Relaxed surfaces of TmH2 (Fm-3m)

Miller indices refer to the conventional cell with roughly a = 5.1 Å. A slab's termination, or an adsorbate's site, needn't be the most stable one. Unless it was free, the lattice is the bulk crystal's, which may come from another functional.

A (111) slab (10 H and 5 Tm atoms), relaxed in r2SCAN:
15
Lattice="3.5779 0 0 -1.7889 3.0985 0 0 0 28.446" pbc="T T F"
H 1.789 1.033 7.538
Tm 0 0 8.481
H 0 2.066 9.074
H 0 0 10.579
Tm 0 2.066 11.291
H 1.789 1.033 12.045
H 0 2.066 13.484
Tm 1.789 1.033 14.223
H 0 0 14.962
H 1.789 1.033 16.401
Tm 0 0 17.155
H 0 2.066 17.867
H 0 0 19.372
Tm 0 2.066 19.965
H 1.789 1.033 20.908

A (110) slab (36 H and 18 Tm atoms), relaxed in r2SCAN:
54
Lattice="3.5779 0 0 0 10.1198 0 0 0 31.4005" pbc="T T F"
H 1.789 3.749 7.572
H 1.789 6.371 7.568
Tm 0 5.061 7.869
H 0 1.34 9.361
H 0 8.78 9.365
Tm 1.789 2.604 9.535
H 0 3.787 9.472
H 0 6.334 9.473
Tm 1.789 7.517 9.529
Tm 0 -0.001 11.185
H 1.789 1.239 11.188
H 1.789 8.878 11.187
H 1.789 3.789 11.27
Tm 0 5.062 11.282
H 1.789 6.336 11.269
H 0 1.245 13.003
Tm 1.789 2.512 13.01
H 0 3.786 13.043
H 0 6.335 13.04
Tm 1.789 7.608 13.017
H 0 8.874 12.999
H 1.789 1.261 14.806
H 1.789 3.79 14.802
Tm 0 5.066 14.806
H 1.789 6.334 14.808
H 1.789 8.855 14.812
Tm 0 10.114 14.797
H 0 1.256 16.593
Tm 1.789 2.524 16.595
H 0 3.8 16.599
H 0 6.329 16.594
Tm 1.789 7.596 16.603
H 0 8.855 16.589
H 1.789 1.255 18.361
H 1.789 3.804 18.357
Tm 0 5.078 18.391
H 1.789 6.345 18.398
H 1.789 8.836 18.402
Tm 0 10.102 18.383
H 0 1.254 20.132
Tm 1.789 2.528 20.118
H 0 3.801 20.131
H 0 6.35 20.212
Tm 1.789 7.591 20.216
H 0 8.832 20.213
Tm 0 0.073 21.871
H 1.789 1.256 21.927
H 1.789 3.803 21.929
Tm 0 4.986 21.866
H 1.789 6.25 22.039
H 1.789 8.93 22.036
Tm 1.789 2.529 23.531
H 0 1.219 23.833
H 0 3.841 23.829

A (331) slab (20 H and 10 Tm atoms), relaxed in r2SCAN:
30
Lattice="3.5779 0 0 1.7889 7.7978 0 0 0 26.3278" pbc="T T F"
H 1.789 1.315 7.536
Tm 3.578 0.07 8.129
H 3.578 6.627 8.105
H 3.578 4.026 8.743
Tm 1.789 2.852 9.205
H 3.578 1.669 9.413
H 1.789 6.94 9.968
Tm 3.578 5.739 10.204
H 1.789 4.542 10.52
H 1.789 2.064 11.156
Tm 3.578 0.814 11.444
H 3.578 7.356 11.736
H 3.578 4.947 12.275
Tm 1.789 3.704 12.576
H 3.578 2.468 12.877
H 1.789 7.792 13.451
Tm 3.578 6.557 13.752
H 1.789 5.313 14.053
H 1.789 2.904 14.592
Tm 3.578 1.648 14.884
H 1.789 0.399 15.172
H 3.578 5.718 15.808
Tm 1.789 4.521 16.124
H 3.578 3.321 16.359
H 3.578 0.794 16.914
Tm 3.578 7.409 17.123
H 1.789 6.234 17.584
Tm 3.578 2.393 18.199
H 1.789 3.633 18.222
H 1.789 1.147 18.792
